Relaxed structures from a DFT study of the Σ73 (11 -3 4)[11-2] symmetric tilt grain boundary in bcc Ta

They can include metastable forms and reference structures, such as a clean host or a free molecule. Learned potentials proposed many of the starting structures, and made any amorphous part.

One form of the boundary (Ta184), relaxed in r2SCAN:
184
Lattice="10.7935 8.1511 0 -5.3967 8.1511 0 0 0 25.5798" pbc="T T T"
Ta 3.353 3.514 0.136
Ta 6.051 11.609 0.18
Ta 2.035 7.938 0.398
Ta 10.114 7.949 0.454
Ta -2.019 4.278 0.676
Ta 0.664 12.44 0.732
Ta 4.743 8.713 0.994
Ta -3.353 8.769 0.95
Ta 0.71 5.067 1.214
Ta 3.375 13.18 1.304
Ta -0.659 9.541 1.494
Ta 7.435 9.489 1.539
Ta 3.377 5.841 1.79
Ta 6.08 13.982 1.789
Ta -0.638 2.17 2.031
Ta 2.052 10.313 2.049
Ta -1.978 6.635 2.283
Ta 6.049 6.624 2.467
Ta 2.04 2.948 2.651
Ta 4.717 11.031 2.714
Ta 8.785 7.339 2.917
Ta 0.702 7.372 2.879
Ta 7.417 11.881 3.112
Ta 4.723 3.809 3.189
Ta 3.424 8.182 3.369
Ta -4.623 8.276 3.383
Ta -0.603 4.476 3.618
Ta 2.061 12.644 3.756
Ta -1.929 8.984 3.947
Ta 6.069 8.914 4.065
Ta 2.033 5.263 4.259
Ta 8.751 9.747 4.323
Ta 4.722 13.369 4.258
Ta 0.713 9.829 4.352
Ta -3.348 6.156 4.635
Ta 4.643 6.229 5.174
Ta 0.638 2.361 5.39
Ta -0.508 6.683 5.519
Ta 7.441 6.827 5.54
Ta 3.394 10.386 5.459
Ta 3.444 3.145 5.607
Ta 6.069 11.275 5.647
Ta 4.799 15.849 5.647
Ta 2.045 7.816 5.681
Ta -2.1 4.135 5.837
Ta 0.841 12.126 6.06
Ta -2.904 8.382 6.363
Ta -0.228 9.392 6.876
Ta 8.744 9.681 6.949
Ta 3.389 12.865 6.851
Ta 2.47 5.317 7.043
Ta 6.046 13.757 6.971
Ta 6.087 8.79 7.069
Ta -0.206 4.307 7.557
Ta 3.539 8.05 7.86
Ta -4.799 8.211 8.083
Ta 4.744 3.741 8.239
Ta 0.745 7.221 8.312
Ta 8.767 7.2 8.273
Ta 7.497 11.774 8.273
Ta 2.19 2.607 8.4
Ta 4.742 10.903 8.38
Ta 6.093 6.311 8.461
Ta -2.061 6.436 8.53
Ta 1.945 10.304 8.746
Ta -0.649 2.081 9.285
Ta 3.411 5.753 9.568
Ta 6.053 13.822 9.597
Ta -0.665 9.339 9.66
Ta 7.42 9.294 9.662
Ta 3.37 12.99 9.854
Ta 0.77 4.909 9.973
Ta 4.759 8.568 10.163
Ta -3.301 8.551 10.302
Ta -1.925 4.201 10.537
Ta 0.725 12.257 10.551
Ta 2.025 7.885 10.731
Ta 10.115 7.805 10.807
Ta 3.401 3.296 11.041
Ta 6.087 11.415 11.003
Ta 7.416 6.956 11.206
Ta -0.659 7.024 11.269
Ta 3.351 10.7 11.453
Ta 0.721 2.56 11.637
Ta -3.336 6.245 11.889
Ta 4.75 6.237 11.871
Ta 0.679 9.916 12.13
Ta 8.779 9.907 12.131
Ta 2.04 5.465 12.426
Ta 4.736 13.564 12.381
Ta 6.073 9.104 12.616
Ta -1.988 9.142 12.706
Ta 2.044 12.789 12.926
Ta -0.654 4.693 12.97
Ta -4.718 8.354 13.244
Ta 3.362 8.364 13.188
Ta 4.733 3.863 13.522
Ta 7.416 12.024 13.465
Ta 8.749 7.533 13.74
Ta 0.654 7.589 13.784
Ta 4.687 11.235 14.004
Ta 2.022 3.122 14.094
Ta -2.038 6.813 14.329
Ta 6.056 6.762 14.284
Ta -0.684 2.32 14.579
Ta 2.02 10.461 14.58
Ta 3.345 5.99 14.839
Ta 6.034 14.133 14.821
Ta 7.374 9.667 15.073
Ta -0.652 9.678 15.257
Ta 3.357 13.354 15.441
Ta 0.679 5.271 15.504
Ta 4.694 8.931 15.669
Ta -3.388 8.963 15.707
Ta -2.02 4.422 15.902
Ta 0.674 12.493 15.979
Ta 10.02 8.026 16.173
Ta 1.973 8.12 16.159
Ta 5.999 11.826 16.407
Ta 3.336 3.658 16.546
Ta 7.326 7.318 16.737
Ta -0.672 7.388 16.855
Ta 0.675 2.933 17.048
Ta 3.364 11.039 17.049
Ta 4.684 6.473 17.142
Ta -3.354 6.555 17.113
Ta 8.745 10.146 17.425
Ta 0.754 10.074 17.963
Ta 2.002 5.916 18.249
Ta 4.759 13.942 18.18
Ta -2.044 9.475 18.329
Ta 5.905 9.619 18.309
Ta 0.598 0.453 18.437
Ta -0.672 5.027 18.437
Ta 1.953 13.157 18.397
Ta 3.351 8.486 18.471
Ta 7.497 12.167 18.627
Ta 4.556 4.176 18.85
Ta 8.301 7.92 19.153
Ta 2.008 3.437 19.641
Ta -3.347 6.621 19.738
Ta 5.625 6.91 19.666
Ta -0.649 2.545 19.761
Ta 2.926 10.986 19.833
Ta -0.69 7.513 19.859
Ta 5.602 11.996 20.347
Ta 1.858 8.252 20.65
Ta 10.195 8.091 20.873
Ta 0.653 12.562 21.029
Ta -2.101 4.528 21.063
Ta -3.371 9.103 21.063
Ta 4.652 9.082 21.102
Ta 0.654 5.4 21.17
Ta 3.206 13.695 21.19
Ta 7.457 9.866 21.32
Ta -0.696 9.992 21.251
Ta 3.452 5.998 21.536
Ta 6.046 14.221 22.075
Ta -0.656 2.48 22.387
Ta 1.986 10.549 22.358
Ta -2.023 7.009 22.452
Ta 6.062 6.964 22.45
Ta 2.026 3.313 22.644
Ta 4.627 11.394 22.763
Ta 0.638 7.734 22.953
Ta 8.698 7.751 23.092
Ta 4.671 4.045 23.34
Ta 7.322 12.102 23.327
Ta 3.372 8.417 23.521
Ta -4.719 8.497 23.597
Ta -0.69 4.888 23.793
Ta 1.996 13.006 23.831
Ta -2.019 9.347 23.996
Ta 6.055 9.279 24.059
Ta 2.046 5.603 24.242
Ta 4.676 13.743 24.427
Ta 0.647 10.065 24.66
Ta 8.733 10.057 24.679
Ta -3.382 6.396 24.921
Ta 4.718 6.386 24.919
Ta 0.66 2.738 25.171
Ta 3.357 10.837 25.216
Ta -0.677 7.198 25.406
Ta 7.385 7.16 25.496

One form of the boundary (Ta96), relaxed in r2SCAN:
96
Lattice="8.0951 0 0 2.6984 8.1511 0 0 0 26.7189" pbc="T T T"
Ta 4.294 3.618 0.095
Ta 2.97 8.101 0.305
Ta 6.997 4.425 0.537
Ta 3.012 0.754 0.82
Ta 9.687 5.175 1.305
Ta 5.686 1.451 1.465
Ta 4.286 5.972 1.646
Ta 8.364 2.442 1.879
Ta 7.117 6.765 2.195
Ta 2.963 3.035 2.702
Ta 9.755 7.575 2.812
Ta 5.662 3.83 2.872
Ta 1.645 0.371 3.024
Ta 4.312 0.853 4.194
Ta 2.816 5.371 4.237
Ta 7.071 1.817 4.266
Ta 8.168 4.623 4.256
Ta 5.508 6.26 4.256
Ta 1.013 0.049 5.515
Ta 5.161 3.618 5.504
Ta 9.155 7.302 5.635
Ta 2.409 2.771 5.673
Ta 6.627 6.533 6.535
Ta 7.87 2.217 6.748
Ta 3.814 5.727 6.853
Ta 5.162 1.295 7.027
Ta 9.18 4.927 7.181
Ta 2.506 0.566 7.742
Ta 6.472 4.189 8.027
Ta 10.581 7.84 8.207
Ta 3.788 3.391 8.372
Ta 7.898 7.095 8.754
Ta 1.13 2.651 9.045
Ta 5.145 6.31 9.319
Ta 6.507 1.839 9.569
Ta 2.435 5.499 9.799
Ta 3.8 1.083 10.122
Ta 7.845 4.736 10.433
Ta 1.094 0.285 10.696
Ta 5.14 3.967 10.938
Ta 9.197 7.644 11.186
Ta 2.432 3.189 11.482
Ta 6.485 6.861 11.775
Ta 7.842 2.41 12.08
Ta 3.775 6.086 12.296
Ta 5.142 1.623 12.555
Ta 9.174 5.278 12.84
Ta 2.421 0.851 13.151
Ta 6.5 4.533 13.454
Ta 7.824 0.05 13.665
Ta 3.797 3.726 13.897
Ta 7.781 7.398 14.18
Ta 1.107 2.976 14.664
Ta 5.108 6.7 14.825
Ta 6.508 2.179 15.006
Ta 2.43 5.709 15.238
Ta 3.677 1.386 15.555
Ta 7.831 5.116 16.062
Ta 1.039 0.576 16.172
Ta 5.132 4.322 16.231
Ta 9.148 7.78 16.384
Ta 5.286 1.891 17.616
Ta 7.978 2.781 17.596
Ta 2.625 3.528 17.616
Ta 3.722 6.334 17.626
Ta 6.482 7.298 17.553
Ta 5.632 4.533 18.863
Ta 9.781 8.103 18.875
Ta 1.638 0.849 18.994
Ta 8.385 5.38 19.033
Ta 4.167 1.618 19.895
Ta 2.924 5.934 20.108
Ta 6.979 2.424 20.213
Ta 5.632 6.856 20.387
Ta 1.613 3.224 20.54
Ta 8.287 7.585 21.102
Ta 4.322 3.962 21.386
Ta 0.213 0.311 21.567
Ta 7.006 4.76 21.731
Ta 2.896 1.056 22.113
Ta 9.664 5.5 22.404
Ta 5.648 1.841 22.679
Ta 4.287 6.312 22.928
Ta 8.358 2.652 23.159
Ta 6.994 7.068 23.481
Ta 2.948 3.415 23.792
Ta 9.699 7.866 24.055
Ta 5.654 4.184 24.298
Ta 1.597 0.507 24.545
Ta 8.362 4.962 24.841
Ta 4.308 1.291 25.134
Ta 2.951 5.741 25.44
Ta 7.018 2.066 25.656
Ta 5.652 6.529 25.915
Ta 1.619 2.874 26.199
Ta 8.372 7.3 26.51

One form of the boundary (Ta186), relaxed in r2SCAN:
186
Lattice="13.4919 -8.1511 0 2.6984 8.1511 0 0 0 25.7686" pbc="T T T"
Ta 5.272 5.358 0.116
Ta 1.266 1.677 0.227
Ta 9.41 1.682 0.304
Ta 5.359 -2.049 0.55
Ta 13.47 -1.985 0.478
Ta 9.483 -5.578 0.737
Ta 3.971 2.509 0.884
Ta 8.072 -1.143 0.99
Ta 2.655 7.018 1.025
Ta 12.188 -4.833 1.189
Ta 6.691 3.251 1.346
Ta 10.793 -0.396 1.571
Ta 2.611 -0.445 1.733
Ta 9.43 4.061 1.844
Ta 14.813 -4.075 1.883
Ta 13.505 0.399 2.136
Ta 5.348 0.373 2.209
Ta 9.447 -3.267 2.344
Ta 3.965 4.84 2.553
Ta 13.477 -7.023 2.706
Ta 8.074 1.149 2.698
Ta 12.148 -2.482 2.927
Ta 6.712 5.606 3.03
Ta 10.823 1.938 3.207
Ta 2.687 1.983 3.305
Ta 6.736 -1.723 3.493
Ta 14.861 -1.718 3.545
Ta 10.841 -5.401 3.654
Ta 5.377 2.726 3.856
Ta 9.464 -0.997 4.043
Ta 13.492 -4.624 4.149
Ta 4.026 7.174 4.13
Ta 8.081 3.507 4.306
Ta 12.161 -0.2 4.561
Ta 4.022 -0.146 4.66
Ta 8.125 -3.822 4.757
Ta 6.716 0.644 5.193
Ta 14.784 0.707 5.324
Ta 10.819 -3.235 5.537
Ta 2.461 4.171 5.494
Ta 5.342 5.067 5.548
Ta 9.446 1.323 5.626
Ta 1.398 1.352 5.651
Ta 13.489 -2.286 5.873
Ta 5.377 -2.18 5.911
Ta 12.24 2.189 6.013
Ta 4.178 2.175 6.345
Ta 8.129 -1.493 6.453
Ta 2.743 6.703 6.601
Ta 13.137 -4.956 6.835
Ta 6.79 2.992 6.816
Ta 10.797 -0.798 6.992
Ta 9.412 3.801 6.998
Ta 2.678 -0.628 7.115
Ta 5.321 0.263 7.883
Ta 13.735 -0.45 8.013
Ta 9.185 -3.642 8.191
Ta 8.091 0.889 8.233
Ta 13.505 -7.355 8.293
Ta 14.826 -3.135 8.292
Ta 10.793 1.688 8.324
Ta 2.207 2.373 8.314
Ta 4.159 4.523 8.291
Ta 6.839 5.395 8.338
Ta 10.971 -5.817 8.354
Ta 11.933 -2.828 8.397
Ta 6.815 -1.887 8.749
Ta 9.267 -1.267 9.624
Ta 9.225 3.631 9.606
Ta 2.913 -0.583 9.728
Ta 13.162 -4.908 9.826
Ta 6.676 2.892 9.781
Ta 11.743 -0.299 9.897
Ta 2.852 6.736 9.88
Ta 4.21 2.032 10.19
Ta 9.527 -5.686 10.679
Ta 13.647 -2.135 10.752
Ta 5.284 -2.206 10.909
Ta 9.484 1.334 11.007
Ta 1.393 1.364 10.977
Ta 14.719 0.729 11.094
Ta 2.523 4.189 11.076
Ta 5.29 4.998 11.116
Ta 10.962 -3.114 11.169
Ta 6.818 0.363 11.185
Ta 8.114 -3.536 11.671
Ta 3.995 -0.138 12.128
Ta 8.082 3.466 12.313
Ta 12.279 -0.081 12.393
Ta 13.565 -4.586 12.482
Ta 4.037 7.164 12.498
Ta 9.564 -0.956 12.575
Ta 5.407 2.644 12.723
Ta 10.918 -5.358 13
Ta 14.924 -1.677 13.111
Ta 6.781 -1.682 13.188
Ta 2.72 1.985 13.362
Ta 10.831 2.049 13.434
Ta 6.707 5.578 13.621
Ta 12.219 -2.509 13.769
Ta 13.535 -7.018 13.91
Ta 8.118 1.143 13.875
Ta 4.002 4.833 14.073
Ta 9.499 -3.251 14.23
Ta 5.397 0.396 14.455
Ta 13.579 0.445 14.617
Ta 6.761 -4.061 14.728
Ta 1.377 4.075 14.767
Ta 2.685 -0.399 15.021
Ta 10.843 -0.373 15.093
Ta 6.743 3.267 15.228
Ta 12.225 -4.84 15.438
Ta 8.116 -1.149 15.582
Ta 2.714 7.023 15.591
Ta 4.042 2.482 15.811
Ta 9.478 -5.606 15.914
Ta 5.367 -1.938 16.091
Ta 13.504 -1.983 16.189
Ta 1.33 1.718 16.429
Ta 9.455 1.723 16.377
Ta 5.349 5.401 16.538
Ta 10.813 -2.726 16.741
Ta 6.726 0.997 16.927
Ta 12.164 -7.174 17.015
Ta 2.699 4.624 17.034
Ta 8.109 -3.507 17.191
Ta 4.029 0.2 17.446
Ta 12.168 0.146 17.544
Ta 8.065 3.822 17.641
Ta 9.475 -0.644 18.078
Ta 1.407 -0.707 18.208
Ta 10.848 -5.067 18.432
Ta 13.73 -4.171 18.378
Ta 5.372 3.235 18.422
Ta 14.792 -1.352 18.535
Ta 6.744 -1.323 18.51
Ta 10.813 2.18 18.796
Ta 2.701 2.286 18.757
Ta 3.95 -2.189 18.897
Ta 12.013 -2.175 19.229
Ta 8.061 1.493 19.337
Ta 13.447 -6.703 19.485
Ta 9.401 -2.992 19.7
Ta 3.053 4.956 19.72
Ta 6.778 -3.801 19.882
Ta 5.393 0.798 19.877
Ta 13.513 0.628 20
Ta 10.869 -0.263 20.767
Ta 2.456 0.45 20.897
Ta 8.099 -0.889 21.117
Ta 7.005 3.642 21.075
Ta 9.351 -5.395 21.222
Ta 12.031 -4.523 21.175
Ta 13.984 -2.373 21.199
Ta 5.397 -1.688 21.208
Ta 1.364 3.135 21.176
Ta 5.219 5.817 21.239
Ta 2.685 7.355 21.177
Ta 4.257 2.828 21.282
Ta 9.376 1.887 21.633
Ta 6.965 -3.631 22.49
Ta 6.924 1.267 22.508
Ta 13.277 0.583 22.612
Ta 9.514 -2.892 22.666
Ta 3.028 4.908 22.71
Ta 13.338 -6.736 22.764
Ta 4.447 0.299 22.781
Ta 11.981 -2.032 23.074
Ta 2.543 2.135 23.636
Ta 6.663 5.686 23.564
Ta 10.907 2.206 23.793
Ta 14.797 -1.364 23.861
Ta 6.706 -1.334 23.891
Ta 10.9 -4.998 24
Ta 13.667 -4.189 23.96
Ta 1.472 -0.729 23.978
Ta 9.372 -0.363 24.069
Ta 5.228 3.114 24.053
Ta 8.076 3.536 24.555
Ta 12.195 0.138 25.012
Ta 8.109 -3.466 25.197
Ta 3.911 0.081 25.277
Ta 12.153 -7.164 25.383
Ta 2.625 4.586 25.367
Ta 6.626 0.956 25.459
Ta 10.783 -2.644 25.607

One form of the boundary (Ta194), relaxed in r2SCAN:
194
Lattice="8.0951 0 0 -2.6984 16.3023 0 0 0 26.9769" pbc="T T T"
Ta 2.231 11.698 0.216
Ta -0.491 3.468 0.258
Ta 6.271 7.971 0.479
Ta 0.848 16.154 0.563
Ta 4.945 12.476 0.722
Ta 2.205 4.261 0.76
Ta 0.883 8.766 0.968
Ta 6.252 0.624 1.072
Ta 4.928 5.056 1.335
Ta -0.453 13.283 1.288
Ta 3.601 9.549 1.57
Ta 0.863 1.376 1.679
Ta -0.479 5.838 1.859
Ta 2.222 14.028 1.92
Ta 6.286 10.345 2.061
Ta 3.567 2.169 2.196
Ta 2.244 6.635 2.33
Ta 4.916 14.837 2.381
Ta 0.944 11.152 2.587
Ta 6.263 2.954 2.788
Ta 4.913 7.397 3.063
Ta -0.488 15.566 3.135
Ta 3.61 11.844 3.24
Ta 0.886 3.677 3.268
Ta -0.482 8.222 3.38
Ta 4.884 0.099 3.565
Ta -1.815 12.815 3.636
Ta 3.623 4.591 3.738
Ta 2.343 9.001 3.932
Ta 7.606 0.823 4.175
Ta 6.292 5.297 4.418
Ta 0.911 13.422 4.5
Ta 0.887 6.081 4.607
Ta 4.985 9.787 4.552
Ta 2.207 1.581 4.69
Ta 3.604 14.302 4.682
Ta -0.434 10.773 4.778
Ta 4.921 2.511 5.212
Ta -0.509 3.186 5.88
Ta 3.457 6.81 5.934
Ta 2.214 4.04 6.031
Ta 6.174 7.606 5.982
Ta 0.745 8.513 5.982
Ta 2.25 11.181 5.953
Ta 5.023 12.165 6.012
Ta -1.984 14.905 5.99
Ta 0.802 15.722 6.059
Ta 6.255 0.334 6.527
Ta 3.043 13.877 7.2
Ta 0.751 1.094 7.294
Ta 0.473 5.916 7.255
Ta -1.028 10.442 7.269
Ta 3.47 1.859 7.421
Ta 5.857 5.003 7.396
Ta 4.443 9.517 7.385
Ta 0.358 13.091 7.444
Ta 1.909 8.745 8.244
Ta 3.312 4.459 8.403
Ta 5.844 12.662 8.479
Ta -0.889 7.964 8.597
Ta 0.626 3.534 8.675
Ta 1.941 16.07 8.726
Ta 3.19 11.647 8.772
Ta 6.053 2.471 8.893
Ta 4.5 7.132 8.881
Ta -0.754 15.387 8.884
Ta 4.601 15.021 9.343
Ta 0.526 10.96 9.461
Ta 1.807 6.405 9.732
Ta 5.889 10.109 9.935
Ta 3.184 1.935 10.042
Ta -0.877 5.581 10.05
Ta 1.902 13.745 10.149
Ta 0.481 1.176 10.348
Ta 3.218 9.334 10.448
Ta 4.6 4.802 10.685
Ta -0.808 13.08 10.727
Ta 0.472 8.558 11.032
Ta 5.898 0.441 11.09
Ta 1.821 4.063 11.251
Ta 4.57 12.308 11.252
Ta 5.86 7.717 11.472
Ta 0.503 15.874 11.535
Ta 7.207 3.255 11.673
Ta 1.865 11.495 11.818
Ta -2.194 15.162 12.048
Ta 3.184 6.966 12.081
Ta 4.544 2.49 12.408
Ta -0.868 10.706 12.385
Ta 0.455 6.178 12.605
Ta 3.22 14.375 12.66
Ta 1.852 1.713 12.875
Ta 4.547 9.899 12.852
Ta 5.873 5.38 13.086
Ta 0.504 13.603 13.185
Ta 7.259 0.938 13.448
Ta 1.832 9.122 13.444
Ta 3.165 4.604 13.704
Ta 5.887 12.834 13.747
Ta -0.874 8.331 13.967
Ta 4.548 0.148 14.052
Ta 0.451 3.826 14.21
Ta 3.192 12.042 14.248
Ta 4.513 7.537 14.456
Ta -0.855 15.679 14.56
Ta 5.85 3.019 14.777
Ta 0.469 11.246 14.823
Ta 1.796 6.753 15.059
Ta 4.533 14.926 15.167
Ta 5.876 10.465 15.348
Ta 3.175 2.274 15.408
Ta -0.889 5.957 15.549
Ta 1.83 14.133 15.684
Ta 3.153 9.668 15.818
Ta 0.481 1.465 15.869
Ta 4.453 5.15 16.076
Ta -0.866 13.348 16.276
Ta 5.885 0.736 16.624
Ta 0.483 8.906 16.552
Ta 1.787 4.459 16.729
Ta 4.511 12.625 16.757
Ta 5.878 8.08 16.869
Ta 7.211 3.487 17.125
Ta 0.512 16.203 17.054
Ta 1.774 11.711 17.227
Ta 3.053 7.301 17.42
Ta -2.209 15.479 17.663
Ta -0.895 11.006 17.907
Ta 4.485 2.88 17.988
Ta 0.411 6.515 18.04
Ta 4.51 10.221 18.095
Ta 1.792 2 18.17
Ta 3.189 14.721 18.178
Ta 5.831 5.529 18.267
Ta 0.476 13.792 18.7
Ta 3.147 5.122 19.442
Ta 1.939 9.492 19.422
Ta 5.906 13.117 19.369
Ta 4.594 0.58 19.548
Ta 7.381 1.397 19.479
Ta 0.374 4.137 19.5
Ta 4.652 7.789 19.47
Ta -0.777 8.696 19.47
Ta 3.183 12.262 19.519
Ta -0.858 15.968 20.015
Ta 2.353 2.425 20.689
Ta 4.923 10.386 20.743
Ta 6.424 5.86 20.757
Ta 4.646 15.208 20.783
Ta 5.039 3.211 20.932
Ta 0.954 6.785 20.874
Ta -0.46 11.299 20.885
Ta 1.927 14.443 20.909
Ta 3.488 7.558 21.733
Ta 2.085 11.843 21.892
Ta -0.448 3.64 21.967
Ta 6.286 8.338 22.086
Ta 3.456 0.233 22.215
Ta 4.771 12.768 22.164
Ta 2.207 4.655 22.26
Ta 6.15 0.915 22.372
Ta 0.897 9.17 22.37
Ta -0.656 13.831 22.382
Ta 0.795 1.281 22.831
Ta 4.87 5.342 22.95
Ta 3.589 9.897 23.221
Ta -0.492 6.193 23.424
Ta 6.274 10.721 23.538
Ta 2.213 14.368 23.53
Ta 3.495 2.557 23.638
Ta 4.916 15.126 23.837
Ta 2.179 6.968 23.936
Ta 6.205 3.222 24.216
Ta 0.796 11.5 24.174
Ta 4.925 7.744 24.52
Ta -0.501 15.861 24.579
Ta 0.826 3.995 24.74
Ta 3.576 12.239 24.74
Ta 4.894 0.428 25.023
Ta -0.463 8.585 24.961
Ta -1.81 13.047 25.161
Ta 3.532 4.808 25.307
Ta 7.591 1.141 25.536
Ta 2.213 9.337 25.569
Ta 6.265 5.596 25.873
Ta 0.852 13.812 25.896
Ta 2.176 1.927 26.148
Ta 4.941 10.124 26.093
Ta 0.849 6.403 26.34
Ta 3.545 14.589 26.364
Ta -0.476 10.923 26.574
Ta 4.893 2.7 26.673
Ta 3.565 7.18 26.932
Ta -1.862 15.365 26.936

The cleaved cell (Ta184, net moment 1.3 μB), relaxed in r2SCAN:
184
Lattice="13.4919 -8.1511 0 2.6984 8.1511 0 0 0 38.5185" pbc="T T F"
Ta 13.526 -4.836 6.527
Ta 4.085 6.907 6.743
Ta 10.87 -5.644 6.928
Ta 14.903 -2.067 7.144
Ta 10.955 1.668 7.425
Ta 2.568 1.657 7.474
Ta 12.158 -2.836 7.582
Ta 6.741 5.431 7.731
Ta 13.418 -7.305 7.84
Ta 8.307 0.857 7.923
Ta 9.465 -3.663 8.122
Ta 4.064 4.556 8.082
Ta 5.452 0.081 8.415
Ta 13.437 0.07 8.372
Ta 9.438 3.714 8.646
Ta 1.348 3.778 8.721
Ta 2.694 -0.699 8.934
Ta 10.751 -0.726 8.885
Ta 6.778 2.963 9.102
Ta 12.139 -5.169 9.254
Ta 8.083 -1.5 9.392
Ta 2.695 6.69 9.462
Ta 4.073 2.195 9.659
Ta 12.146 2.2 9.782
Ta 5.406 -2.296 9.967
Ta 13.477 -2.242 10.006
Ta 1.372 1.41 10.294
Ta 9.469 1.402 10.275
Ta 5.436 5.09 10.495
Ta 10.785 -3.045 10.562
Ta 6.773 0.641 10.742
Ta 14.84 0.635 10.879
Ta 8.097 -3.82 11.075
Ta 2.722 4.314 11.078
Ta 4.047 -0.148 11.306
Ta 12.137 -0.158 11.393
Ta 8.093 3.525 11.598
Ta 13.464 -4.613 11.695
Ta 9.434 -0.949 11.929
Ta 4.016 7.213 11.946
Ta 5.384 2.734 12.15
Ta 10.777 -5.396 12.222
Ta 6.735 -1.702 12.43
Ta 14.813 -1.714 12.467
Ta 2.676 1.954 12.739
Ta 10.779 1.963 12.713
Ta 12.108 -2.509 13.049
Ta 6.724 5.662 12.989
Ta 13.463 -6.967 13.329
Ta 8.066 1.183 13.255
Ta 4.001 4.86 13.528
Ta 9.428 -3.272 13.584
Ta 5.38 0.406 13.779
Ta 13.481 0.41 13.855
Ta 6.731 -4.052 14.053
Ta 14.796 -4.075 14.059
Ta 2.666 -0.37 14.361
Ta 10.776 -0.402 14.394
Ta 6.704 3.298 14.604
Ta 12.144 -4.831 14.779
Ta 8.067 -1.146 14.926
Ta 2.657 7.037 14.962
Ta 9.441 -5.606 15.207
Ta 4.001 2.487 15.173
Ta 5.36 -1.923 15.414
Ta 13.426 -2.004 15.494
Ta 9.412 1.71 15.692
Ta 1.254 1.708 15.791
Ta 5.296 5.412 15.895
Ta 10.763 -2.715 16.127
Ta 6.724 1.004 16.312
Ta 12.092 -7.173 16.357
Ta 2.584 4.596 16.361
Ta 8.071 -3.493 16.515
Ta 4.016 0.192 16.746
Ta 12.129 0.13 16.794
Ta 8.012 3.794 16.978
Ta 9.418 -0.615 17.514
Ta 1.368 -0.728 17.634
Ta 5.295 3.279 17.746
Ta 10.786 -5.059 17.757
Ta 13.617 -4.194 17.789
Ta 6.725 -1.347 17.816
Ta 14.726 -1.387 17.869
Ta 10.757 2.153 18.039
Ta 2.632 2.166 18.107
Ta 3.896 -2.179 18.225
Ta 11.885 -2.1 18.749
Ta 13.352 -6.757 18.871
Ta 8.153 1.494 18.927
Ta 9.312 -3.031 19.034
Ta 2.939 4.909 19.01
Ta 5.425 0.814 19.076
Ta 6.677 -3.851 19.155
Ta 13.303 0.571 19.186
Ta 9.118 -5.506 20.484
Ta 11.985 -4.616 20.49
Ta 13.999 -2.464 20.494
Ta 5.271 -1.659 20.48
Ta 7.933 -0.932 20.464
Ta 10.568 -0.058 20.485
Ta 2.724 0.326 20.506
Ta 4.205 2.857 20.49
Ta 1.357 3.04 20.499
Ta 6.935 3.567 20.523
Ta 5.133 5.673 20.508
Ta 2.736 7.363 20.506
Ta 6.906 -3.774 21.704
Ta 13.429 0.638 21.761
Ta 9.495 -2.941 21.902
Ta 5.538 0.851 21.853
Ta 8.27 1.55 22.036
Ta 2.957 4.913 21.984
Ta 13.436 -6.745 22.159
Ta 11.999 -2.043 22.282
Ta 3.97 -2.156 22.757
Ta 2.697 2.188 22.896
Ta 10.864 2.198 22.941
Ta 6.821 -1.311 23.113
Ta 14.799 -1.34 23.131
Ta 10.88 -5.034 23.221
Ta 13.686 -4.171 23.232
Ta 5.382 3.282 23.228
Ta 1.436 -0.713 23.379
Ta 9.518 -0.56 23.462
Ta 8.126 3.843 23.931
Ta 4.098 0.218 24.221
Ta 12.234 0.172 24.195
Ta 8.167 -3.44 24.428
Ta 6.8 1.038 24.634
Ta 2.651 4.632 24.647
Ta 12.182 -7.139 24.656
Ta 10.865 -2.691 24.853
Ta 5.363 5.442 25.067
Ta 1.329 1.742 25.232
Ta 9.493 1.757 25.235
Ta 13.507 -1.971 25.495
Ta 5.441 -1.89 25.526
Ta 9.542 -5.568 25.749
Ta 4.077 2.513 25.817
Ta 8.16 -1.107 26.033
Ta 2.743 7.063 26.042
Ta 12.243 -4.805 26.212
Ta 6.797 3.341 26.329
Ta 10.87 -0.37 26.552
Ta 2.743 -0.348 26.623
Ta 6.826 -4.004 26.84
Ta 1.394 4.092 26.964
Ta 5.465 0.435 27.161
Ta 13.588 0.444 27.165
Ta 9.564 -3.232 27.361
Ta 4.09 4.917 27.481
Ta 13.589 -6.915 27.741
Ta 8.185 1.223 27.652
Ta 12.257 -2.486 27.979
Ta 4.115 -2.436 28.002
Ta 10.912 1.997 28.223
Ta 2.796 1.985 28.261
Ta 14.933 -1.698 28.53
Ta 6.822 -1.646 28.525
Ta 10.909 -5.362 28.774
Ta 5.485 2.787 28.765
Ta 9.55 -0.882 29.032
Ta 4.112 7.25 29.13
Ta 8.193 3.571 29.284
Ta 13.593 -4.601 29.417
Ta 12.247 -0.113 29.548
Ta 4.099 -0.131 29.672
Ta 8.208 -3.789 29.774
Ta 2.774 4.31 29.915
Ta 6.801 0.659 30.15
Ta 14.992 0.676 30.07
Ta 10.925 -3.022 30.408
Ta 5.514 5.078 30.411
Ta 1.651 1.445 30.595
Ta 9.489 1.431 30.673
Ta 13.598 -2.135 30.769
Ta 5.518 -2.254 30.951
Ta 12.145 2.247 30.998
Ta 4.302 2.28 31.127
Ta 8.277 -1.505 31.362
Ta 6.932 3.077 31.604
Ta 10.949 -0.67 31.746
Ta 9.595 3.902 31.991
